Relaxed structures: amorphous Hf2Tm2O7 on GaN

The learned potential PET-MAD made the insulator by melting and quenching. DFT then relaxed each cell, the stacks only partly.

A periodic stack with two interfaces, and hydrogen caps where the channel is cut (Ga120H18Hf18N120O72Tm18), relaxed in r2SCAN:
366
Lattice="9.5674 5.5237 0 -9.5674 5.5237 0 0 0 44.6391" pbc="T T T"
Ga 1.635 2.71 0.042
Ga -1.534 2.787 0.032
Ga -3.139 5.448 0.049
Ga 3.237 5.496 0.107
Ga -1.604 8.293 0.203
N 0.037 1.781 0.629
N -3.148 1.863 0.637
N -7.923 4.584 0.582
N -3.204 7.328 0.635
N 0.041 7.338 0.598
N 1.649 4.55 0.693
N -4.736 4.564 0.669
N -1.508 4.621 0.667
N 4.854 4.612 0.679
N 8.018 4.628 0.679
N -6.323 7.346 0.652
N 3.209 7.36 0.651
Ga -3.188 1.847 2.578
Ga 0.004 1.829 2.582
Ga -7.968 4.604 2.56
Ga -4.781 4.596 2.595
Ga -1.581 4.607 2.598
Ga 1.597 4.595 2.612
Ga 4.798 4.601 2.605
Ga 7.979 4.624 2.611
Ga -6.368 7.363 2.585
Ga -3.207 7.355 2.595
Ga 0.016 7.353 2.582
Ga 3.193 7.37 2.595
N 0 0 3.237
N -4.784 2.762 3.237
N -1.595 2.762 3.237
N 1.595 2.762 3.237
N 4.784 2.762 3.237
N -6.378 5.524 3.237
N -3.189 5.524 3.237
N 0 5.524 3.237
N 3.189 5.524 3.237
N 6.378 5.524 3.237
N -1.595 8.286 3.237
N 1.595 8.286 3.237
Ga 0 0 5.194
Ga -4.784 2.762 5.194
Ga -1.595 2.762 5.194
Ga 1.595 2.762 5.194
Ga 4.784 2.762 5.194
Ga -6.378 5.524 5.194
Ga -3.189 5.524 5.194
Ga 0 5.524 5.194
Ga 3.189 5.524 5.194
Ga 6.378 5.524 5.194
Ga -1.595 8.286 5.194
Ga 1.595 8.286 5.194
N -3.189 1.841 5.835
N 0 1.841 5.835
N 3.189 1.841 5.835
N -7.973 4.603 5.835
N -4.784 4.603 5.835
N -1.595 4.603 5.835
N 1.595 4.603 5.835
N 4.784 4.603 5.835
N 7.973 4.603 5.835
N -3.189 7.365 5.835
N 0 7.365 5.835
N 3.189 7.365 5.835
Ga -3.189 1.841 7.792
Ga 0 1.841 7.792
Ga 3.189 1.841 7.792
Ga -7.973 4.603 7.792
Ga -4.784 4.603 7.792
Ga -1.595 4.603 7.792
Ga 1.595 4.603 7.792
Ga 4.784 4.603 7.792
Ga 7.973 4.603 7.792
Ga -3.189 7.365 7.792
Ga 0 7.365 7.792
Ga 3.189 7.365 7.792
N 0 0 8.432
N -4.784 2.762 8.432
N -1.595 2.762 8.432
N 1.595 2.762 8.432
N 4.784 2.762 8.432
N -6.378 5.524 8.432
N -3.189 5.524 8.432
N 0 5.524 8.432
N 3.189 5.524 8.432
N 6.378 5.524 8.432
N -1.595 8.286 8.432
N 1.595 8.286 8.432
Ga 0 0 10.389
Ga -4.784 2.762 10.389
Ga -1.595 2.762 10.389
Ga 1.595 2.762 10.389
Ga 4.784 2.762 10.389
Ga -6.378 5.524 10.389
Ga -3.189 5.524 10.389
Ga 0 5.524 10.389
Ga 3.189 5.524 10.389
Ga 6.378 5.524 10.389
Ga -1.595 8.286 10.389
Ga 1.595 8.286 10.389
N -3.189 1.841 11.029
N 0 1.841 11.029
N 3.189 1.841 11.029
N -7.973 4.603 11.029
N -4.784 4.603 11.029
N -1.595 4.603 11.029
N 1.595 4.603 11.029
N 4.784 4.603 11.029
N 7.973 4.603 11.029
N -3.189 7.365 11.029
N 0 7.365 11.029
N 3.189 7.365 11.029
H -3.189 1.841 12.049
H 0 1.841 12.049
H 3.189 1.841 12.049
H -7.973 4.603 12.049
H -1.595 4.603 12.049
H 4.784 4.603 12.049
H -3.189 7.365 12.049
H 0 7.365 12.049
H 3.189 7.365 12.049
H -3.189 1.841 16.009
H 0 1.841 16.009
H 3.189 1.841 16.009
H -7.973 4.603 16.009
H -1.595 4.603 16.009
H 4.784 4.603 16.009
H -3.189 7.365 16.009
H 0 7.365 16.009
H 3.189 7.365 16.009
N -3.189 1.841 17.029
N 0 1.841 17.029
N 3.189 1.841 17.029
N -7.973 4.603 17.029
N -4.784 4.603 17.029
N -1.595 4.603 17.029
N 1.595 4.603 17.029
N 4.784 4.603 17.029
N 7.973 4.603 17.029
N -3.189 7.365 17.029
N 0 7.365 17.029
N 3.189 7.365 17.029
Ga 0 0 17.669
Ga -4.784 2.762 17.669
Ga -1.595 2.762 17.669
Ga 1.595 2.762 17.669
Ga 4.784 2.762 17.669
Ga -6.378 5.524 17.669
Ga -3.189 5.524 17.669
Ga 0 5.524 17.669
Ga 3.189 5.524 17.669
Ga 6.378 5.524 17.669
Ga -1.595 8.286 17.669
Ga 1.595 8.286 17.669
N 0 0 19.626
N -4.784 2.762 19.626
N -1.595 2.762 19.626
N 1.595 2.762 19.626
N 4.784 2.762 19.626
N -6.378 5.524 19.626
N -3.189 5.524 19.626
N 0 5.524 19.626
N 3.189 5.524 19.626
N 6.378 5.524 19.626
N -1.595 8.286 19.626
N 1.595 8.286 19.626
Ga -3.189 1.841 20.266
Ga 0 1.841 20.266
Ga 3.189 1.841 20.266
Ga -7.973 4.603 20.266
Ga -4.784 4.603 20.266
Ga -1.595 4.603 20.266
Ga 1.595 4.603 20.266
Ga 4.784 4.603 20.266
Ga 7.973 4.603 20.266
Ga -3.189 7.365 20.266
Ga 0 7.365 20.266
Ga 3.189 7.365 20.266
N -3.189 1.841 22.223
N 0 1.841 22.223
N 3.189 1.841 22.223
N -7.973 4.603 22.223
N -4.784 4.603 22.223
N -1.595 4.603 22.223
N 1.595 4.603 22.223
N 4.784 4.603 22.223
N 7.973 4.603 22.223
N -3.189 7.365 22.223
N 0 7.365 22.223
N 3.189 7.365 22.223
Ga 0 0 22.863
Ga -4.784 2.762 22.863
Ga -1.595 2.762 22.863
Ga 1.595 2.762 22.863
Ga 4.784 2.762 22.863
Ga -6.378 5.524 22.863
Ga -3.189 5.524 22.863
Ga 0 5.524 22.863
Ga 3.189 5.524 22.863
Ga 6.378 5.524 22.863
Ga -1.595 8.286 22.863
Ga 1.595 8.286 22.863
N 0 0 24.82
N -4.784 2.762 24.82
N -1.595 2.762 24.82
N 1.595 2.762 24.82
N 4.784 2.762 24.82
N -6.378 5.524 24.82
N -3.189 5.524 24.82
N 0 5.524 24.82
N 3.189 5.524 24.82
N 6.378 5.524 24.82
N -1.595 8.286 24.82
N 1.595 8.286 24.82
Ga 3.191 1.846 25.442
Ga -4.781 4.606 25.437
Ga 1.594 4.624 25.444
Ga 1.581 10.123 25.449
Ga -3.188 1.84 25.463
Ga -0.007 1.831 25.459
Ga -1.598 4.601 25.454
Ga 4.783 4.61 25.483
Ga 7.961 4.607 25.49
Ga -3.193 7.37 25.469
Ga -0.011 7.368 25.47
Ga 3.177 7.368 25.451
N -0.027 1.824 27.403
N -3.214 1.869 27.414
N 3.151 1.856 27.384
N -4.801 4.622 27.382
N -1.634 4.603 27.408
N 4.756 4.636 27.443
N 1.564 4.682 27.382
N -3.235 7.376 27.42
N -0.07 7.377 27.421
N 3.133 7.397 27.385
N 1.544 10.12 27.388
N 7.904 4.627 27.451
Ga 1.553 2.817 27.915
Ga -6.432 5.519 27.936
Ga -3.216 5.538 28.005
Ga -0.063 5.534 28.028
Ga 1.536 8.301 28.047
Ga 4.734 8.294 27.964
Ga -1.612 2.763 28.053
Ga 4.732 2.779 28.071
Ga 3.171 5.566 28.068
Ga 6.326 5.584 28.121
Ga -1.654 8.31 28.084
Ga -0.03 11.027 28.094
O 1.6 3.118 29.709
O -4.906 2.851 29.807
O -6.38 5.455 29.775
O -1.404 2.726 29.88
O 4.621 2.804 29.889
O -3.242 5.482 29.927
O -0.198 5.454 29.933
O 3.184 5.915 29.898
O -1.84 8.235 29.939
O 1.262 8.18 29.878
O -0.12 10.773 29.901
O 6.215 5.815 30.001
Hf -4.861 4.674 30.828
Tm 2.907 1.815 30.879
Hf 1.506 6.419 30.932
Hf 0.127 3.505 31.019
Tm -1.411 0.952 31.241
Tm 6.032 3.863 31.151
Hf -1.964 6.582 31.201
Hf 4.696 6.922 31.297
Hf 0.086 9.254 31.334
O 0.858 1.615 31.646
O -0.2 7.268 31.987
O 1.268 4.765 32.074
O -1.599 10.045 32.06
O -5.387 5.987 32.188
O 2.857 7.103 32.232
O -4.486 3.372 32.3
O 4.693 5.093 32.346
O -3.277 7.593 32.295
O 6.407 6.871 32.523
O -0.974 2.736 32.614
O -1.995 5.237 32.707
O 3.085 2.742 32.799
O 1.307 9.492 32.79
Hf -2.676 3.333 33.377
Tm 2.756 4.729 33.667
Tm 1.185 1.801 33.836
Hf -4.967 7.256 33.753
Hf 5.602 5.804 34.207
Tm 2.117 7.978 34.197
Hf -1.242 6.331 34.508
O 4.883 3.64 34.597
O 0.818 6.215 34.661
O 3.766 6.404 34.679
O -1.29 8.248 34.839
O -3.342 2.167 34.897
O 1.412 3.599 34.898
O -6.545 6.518 34.869
O -3.417 6.523 34.96
O -0.324 1.095 35.135
O -1.714 4.121 35.083
O 6.986 5.148 35.438
O 1.772 9.497 35.624
Tm -0.381 10.043 35.734
Tm -3.085 8.62 36.037
Hf -1.785 2.135 36.241
Hf 0.502 4.674 36.339
Hf -7.035 5.65 36.642
O -1.094 6.025 36.604
Tm -3.27 5.263 36.802
O -0.253 3.039 37.294
O -5.324 5.231 37.396
O -3.07 3.283 37.524
O -8.943 5.421 37.504
O -1.521 9.259 37.551
O -3.506 7.257 37.679
O 2.578 1.82 37.782
O 1.701 4.627 37.813
O 7.398 6.484 37.772
Hf 1.218 2.938 38.827
Hf 8.717 5.369 38.797
Tm -5.235 6.929 39.109
Tm -1.936 7.729 39.079
Hf -3.399 2.141 39.162
O 0.122 1.238 39.998
O 6.775 5.899 40.118
O 4.461 8.12 40.061
O -0.559 9.375 40.077
O -6.251 5.422 40.206
O -3.456 5.855 40.204
O -3.597 8.524 40.175
O 2.669 2.623 40.342
O 0.49 4.158 40.338
O -2.362 3.072 40.47
O 3.378 5.324 40.547
O -1.062 6.987 41.003
Tm -4.72 4.439 41.349
Tm 5.282 4.682 41.34
Tm -1.28 4.694 41.489
Tm -7.61 6.352 41.507
Tm 3.234 7.214 41.613
Tm -1.533 1.246 41.699
Hf 2.011 4.219 41.677
Tm -3.209 7.259 41.924
Hf -0.217 8.672 41.866
O 0.062 10.807 42.626
O 1.54 8.175 42.665
O 1.766 2.581 42.847
O 4.884 3.011 42.77
O 0.443 5.224 42.772
O -3.054 5.327 42.83
O -6.102 5.506 42.798
O 6.534 5.687 42.805
O 4.616 8.261 42.79
O -1.323 2.948 42.875
O 3.266 5.456 42.927
O -1.763 8.495 43.008
Ga -4.75 2.744 44.606
Ga 4.781 2.804 44.606
Ga -6.281 5.51 44.608
Ga 0.11 5.465 44.586
Ga 6.422 5.543 44.626
Ga 1.648 8.263 44.617
Ga 0.042 11.001 44.571

A periodic stack with two interfaces, and hydrogen caps where the channel is cut (Ga120H18Hf18N120O72Tm18), relaxed in r2SCAN:
366
Lattice="9.5674 5.5237 0 -9.5674 5.5237 0 0 0 44.5807" pbc="T T T"
Ga -3.12 5.506 0.016
Ga -1.451 8.238 0.025
Ga 1.685 8.265 0.044
Ga 0.067 11.007 0.036
Ga -4.707 2.729 0.093
Ga -1.48 2.739 0.079
Ga -6.29 5.465 0.059
Ga 0.085 5.484 0.051
N -3.098 1.814 0.645
N 1.678 4.554 0.641
N 4.857 4.583 0.616
N -6.268 7.332 0.608
N -3.094 7.349 0.629
N -1.525 10.088 0.624
N 0.102 1.804 0.657
N -7.911 4.577 0.674
N -4.696 4.584 0.683
N -1.53 4.596 0.664
N 0.115 7.323 0.685
N 3.266 7.333 0.655
Ga 0.017 1.837 2.602
Ga -4.772 4.604 2.616
Ga -1.589 4.607 2.604
Ga 1.611 4.597 2.583
Ga 4.79 4.603 2.561
Ga -6.362 7.366 2.577
Ga -3.181 7.366 2.583
Ga 0.015 7.36 2.613
Ga 3.195 7.354 2.594
Ga 6.39 7.356 2.595
Ga -1.591 10.123 2.581
Ga 1.599 10.122 2.609
N 0 0 3.237
N -4.784 2.762 3.237
N -1.595 2.762 3.237
N 1.595 2.762 3.237
N 4.784 2.762 3.237
N -6.378 5.524 3.237
N -3.189 5.524 3.237
N 0 5.524 3.237
N 3.189 5.524 3.237
N 6.378 5.524 3.237
N -1.595 8.286 3.237
N 1.595 8.286 3.237
Ga 0 0 5.194
Ga -4.784 2.762 5.194
Ga -1.595 2.762 5.194
Ga 1.595 2.762 5.194
Ga 4.784 2.762 5.194
Ga -6.378 5.524 5.194
Ga -3.189 5.524 5.194
Ga 0 5.524 5.194
Ga 3.189 5.524 5.194
Ga 6.378 5.524 5.194
Ga -1.595 8.286 5.194
Ga 1.595 8.286 5.194
N -3.189 1.841 5.835
N 0 1.841 5.835
N 3.189 1.841 5.835
N -7.973 4.603 5.835
N -4.784 4.603 5.835
N -1.595 4.603 5.835
N 1.595 4.603 5.835
N 4.784 4.603 5.835
N 7.973 4.603 5.835
N -3.189 7.365 5.835
N 0 7.365 5.835
N 3.189 7.365 5.835
Ga -3.189 1.841 7.792
Ga 0 1.841 7.792
Ga 3.189 1.841 7.792
Ga -7.973 4.603 7.792
Ga -4.784 4.603 7.792
Ga -1.595 4.603 7.792
Ga 1.595 4.603 7.792
Ga 4.784 4.603 7.792
Ga 7.973 4.603 7.792
Ga -3.189 7.365 7.792
Ga 0 7.365 7.792
Ga 3.189 7.365 7.792
N 0 0 8.432
N -4.784 2.762 8.432
N -1.595 2.762 8.432
N 1.595 2.762 8.432
N 4.784 2.762 8.432
N -6.378 5.524 8.432
N -3.189 5.524 8.432
N 0 5.524 8.432
N 3.189 5.524 8.432
N 6.378 5.524 8.432
N -1.595 8.286 8.432
N 1.595 8.286 8.432
Ga 0 0 10.389
Ga -4.784 2.762 10.389
Ga -1.595 2.762 10.389
Ga 1.595 2.762 10.389
Ga 4.784 2.762 10.389
Ga -6.378 5.524 10.389
Ga -3.189 5.524 10.389
Ga 0 5.524 10.389
Ga 3.189 5.524 10.389
Ga 6.378 5.524 10.389
Ga -1.595 8.286 10.389
Ga 1.595 8.286 10.389
N -3.189 1.841 11.029
N 0 1.841 11.029
N 3.189 1.841 11.029
N -7.973 4.603 11.029
N -4.784 4.603 11.029
N -1.595 4.603 11.029
N 1.595 4.603 11.029
N 4.784 4.603 11.029
N 7.973 4.603 11.029
N -3.189 7.365 11.029
N 0 7.365 11.029
N 3.189 7.365 11.029
H -3.189 1.841 12.049
H 0 1.841 12.049
H 3.189 1.841 12.049
H -7.973 4.603 12.049
H -1.595 4.603 12.049
H 4.784 4.603 12.049
H -3.189 7.365 12.049
H 0 7.365 12.049
H 3.189 7.365 12.049
H -3.189 1.841 16.009
H 0 1.841 16.009
H 3.189 1.841 16.009
H -7.973 4.603 16.009
H -1.595 4.603 16.009
H 4.784 4.603 16.009
H -3.189 7.365 16.009
H 0 7.365 16.009
H 3.189 7.365 16.009
N -3.189 1.841 17.029
N 0 1.841 17.029
N 3.189 1.841 17.029
N -7.973 4.603 17.029
N -4.784 4.603 17.029
N -1.595 4.603 17.029
N 1.595 4.603 17.029
N 4.784 4.603 17.029
N 7.973 4.603 17.029
N -3.189 7.365 17.029
N 0 7.365 17.029
N 3.189 7.365 17.029
Ga 0 0 17.669
Ga -4.784 2.762 17.669
Ga -1.595 2.762 17.669
Ga 1.595 2.762 17.669
Ga 4.784 2.762 17.669
Ga -6.378 5.524 17.669
Ga -3.189 5.524 17.669
Ga 0 5.524 17.669
Ga 3.189 5.524 17.669
Ga 6.378 5.524 17.669
Ga -1.595 8.286 17.669
Ga 1.595 8.286 17.669
N 0 0 19.626
N -4.784 2.762 19.626
N -1.595 2.762 19.626
N 1.595 2.762 19.626
N 4.784 2.762 19.626
N -6.378 5.524 19.626
N -3.189 5.524 19.626
N 0 5.524 19.626
N 3.189 5.524 19.626
N 6.378 5.524 19.626
N -1.595 8.286 19.626
N 1.595 8.286 19.626
Ga -3.189 1.841 20.266
Ga 0 1.841 20.266
Ga 3.189 1.841 20.266
Ga -7.973 4.603 20.266
Ga -4.784 4.603 20.266
Ga -1.595 4.603 20.266
Ga 1.595 4.603 20.266
Ga 4.784 4.603 20.266
Ga 7.973 4.603 20.266
Ga -3.189 7.365 20.266
Ga 0 7.365 20.266
Ga 3.189 7.365 20.266
N -3.189 1.841 22.223
N 0 1.841 22.223
N 3.189 1.841 22.223
N -7.973 4.603 22.223
N -4.784 4.603 22.223
N -1.595 4.603 22.223
N 1.595 4.603 22.223
N 4.784 4.603 22.223
N 7.973 4.603 22.223
N -3.189 7.365 22.223
N 0 7.365 22.223
N 3.189 7.365 22.223
Ga 0 0 22.863
Ga -4.784 2.762 22.863
Ga -1.595 2.762 22.863
Ga 1.595 2.762 22.863
Ga 4.784 2.762 22.863
Ga -6.378 5.524 22.863
Ga -3.189 5.524 22.863
Ga 0 5.524 22.863
Ga 3.189 5.524 22.863
Ga 6.378 5.524 22.863
Ga -1.595 8.286 22.863
Ga 1.595 8.286 22.863
N 0 0 24.82
N -4.784 2.762 24.82
N -1.595 2.762 24.82
N 1.595 2.762 24.82
N 4.784 2.762 24.82
N -6.378 5.524 24.82
N -3.189 5.524 24.82
N 0 5.524 24.82
N 3.189 5.524 24.82
N 6.378 5.524 24.82
N -1.595 8.286 24.82
N 1.595 8.286 24.82
Ga -7.983 4.608 25.448
Ga -4.784 4.601 25.44
Ga 7.948 4.599 25.447
Ga 3.188 1.848 25.46
Ga -0.008 1.863 25.46
Ga -1.605 4.606 25.457
Ga 1.591 4.604 25.47
Ga 4.773 4.598 25.498
Ga -3.202 7.37 25.488
Ga -0.014 7.379 25.458
Ga 3.179 7.373 25.46
Ga 6.373 7.358 25.475
N -0.079 1.935 27.414
N 3.124 1.855 27.392
N -4.833 4.598 27.368
N -1.668 4.644 27.397
N 1.531 4.624 27.438
N 7.846 4.62 27.373
N -8.074 4.663 27.39
N -0.092 7.428 27.391
N 3.099 7.417 27.406
N 6.31 7.364 27.43
N 4.683 4.602 27.461
N -3.28 7.385 27.452
Ga 9.429 5.59 27.926
Ga -6.431 5.518 27.977
Ga -3.284 5.537 28.038
Ga -0.077 5.575 27.981
Ga 4.705 8.304 28.017
Ga 1.498 8.359 28.034
Ga 4.677 2.749 28.148
Ga -1.71 2.824 28.066
Ga 1.558 2.779 28.051
Ga 6.286 5.535 28.12
Ga 3.102 5.575 28.057
Ga -1.698 8.34 28.076
O 8.89 5.776 29.666
O -6.275 5.443 29.768
O -0.107 5.824 29.803
O 1.595 2.565 29.932
O -1.884 2.996 29.935
O -3.263 5.422 29.894
O 5.821 5.466 29.933
O 2.889 5.942 29.882
O 4.773 8.232 29.879
O -1.923 8.487 29.943
O 1.231 8.484 29.864
O -5.084 8.109 30.007
Tm -0.238 1.94 30.86
Hf -6.666 6.87 30.948
Tm -1.758 6.523 30.995
Hf 1.293 6.732 30.972
Tm -0.129 9.792 31
Hf -3.493 3.73 31.069
Hf 4.51 6.523 31.09
Tm 5.85 3.7 31.233
O -8.349 5.916 31.669
O -0.181 7.829 32.023
O 5.956 7.488 32.245
O -5.133 4.486 32.285
O 4.395 4.9 32.278
O 0.775 5.276 32.346
O 2.862 7.236 32.251
O -2.435 4.936 32.427
O -2.995 7.57 32.484
O 7.771 4.89 32.584
O -0.878 2.297 32.813
O -5.832 7.249 32.814
Hf -4.241 6.045 33.131
Tm 2.575 5.236 33.481
Tm 2.646 9.082 33.605
Hf 7.229 6.754 33.737
Tm -0.676 4.261 33.791
Tm -1.405 8.557 33.766
O 1.394 3.827 34.53
O 0.588 8.842 34.658
O -7.099 5.402 34.821
O -1.205 6.497 34.905
O -2.005 2.878 34.968
O -4.165 5.693 35.005
O 5.392 6.246 35.046
O 2.271 6.699 34.988
Tm 2.396 2.01 35.143
O -5.577 3.276 35.129
O -3.036 8.862 35.165
O 7.997 5.682 35.461
Tm 0.608 10.533 36.017
Tm -2.972 6.993 36.211
Hf 3.821 7.054 36.219
Tm 0.434 7.153 36.182
O 0.693 1.607 36.333
Hf 6.169 4.916 36.422
Hf -5.497 4.859 36.453
O -5.687 7.295 36.632
Tm -1.318 2.086 36.758
O 4.252 5.31 37.255
O -7.247 4.812 37.37
O -0.146 8.899 37.391
O 4.481 8.45 37.59
O -4.036 5.644 37.703
O 2.105 6.948 37.663
O 6.853 6.285 37.82
O -1.391 6.561 37.753
O -3.259 8.74 37.775
O -2.278 3.461 38.147
Tm -5.014 7.776 38.601
Hf -2.41 5.314 38.945
Tm 1.576 9.149 38.887
Hf -3.737 2.159 39.007
Hf -1.57 8.551 39.029
Hf 2.909 5.704 39.156
O 3.595 3.822 39.691
O -0.282 9.87 39.783
O -3.513 6.799 39.938
O 4.587 6.336 39.955
O -4.418 3.715 40.32
O 1.26 5.327 40.296
O 2.31 7.695 40.343
O -7.078 4.923 40.395
O -0.926 7.184 40.361
O 0.359 1.628 40.568
O -2.539 1.869 40.6
O -1.588 4.511 40.605
O -2.748 9.306 40.573
Tm 8.138 5.648 41.204
Tm 0.326 3.655 41.403
Tm 4.873 4.693 41.531
Hf 0.698 6.916 41.571
Hf 3.397 9.045 41.584
Hf -7.917 6.257 41.736
Hf -2.907 3.528 41.779
Hf -2.791 7.384 41.763
O 1.776 2.512 42.714
O -9.412 5.453 42.742
O -3.078 5.529 42.709
O 3.348 5.461 42.698
O 6.551 5.494 42.704
O -4.336 8.284 42.682
O -4.619 2.94 42.829
O -1.317 2.879 42.826
O -6.387 5.215 42.807
O 0.282 5.419 42.794
O -1.151 7.916 42.792
O 1.818 8.213 42.763
Ga 3.252 5.5 44.491
Ga 6.453 5.501 44.523
Ga -4.678 8.276 44.545
Ga 1.701 2.728 44.569
